Relaxed crystal structures

CsLi2BS3 (Pmmn), relaxed in r2SCAN:
{"group": "Pmmn", "origin": 2, "cell": {"a": 6.798, "b": 6.851, "c": 6.383}, "sites": [["Cs", "2a", 0.25, 0.25, 0.1199], ["Li", "4e", 0.25, 0.5354, 0.6244], ["B", "2b", 0.25, 0.75, 0.2231], ["S", "2b", 0.25, 0.75, 0.9387], ["S", "4f", 0.5223, 0.25, 0.6226]]}

Cs3AlO3 (P21/c), relaxed in r2SCAN:
{"group": "P2_1/c", "cell": {"a": 7.252, "b": 12.098, "c": 7.697, "beta": 106.48}, "sites": [["Cs", "4e", 0.0331, 0.2459, 0.3815], ["Cs", "4e", 0.3329, 0.0068, 0.6342], ["Cs", "4e", 0.4418, 0.7124, 0.5024], ["Al", "4e", 0.1572, 0.0093, 0.1358], ["O", "4e", 0.1007, 0.5317, 0.3963], ["O", "4e", 0.2585, 0.6014, 0.7808], ["O", "4e", 0.2961, 0.13, 0.1993]]}
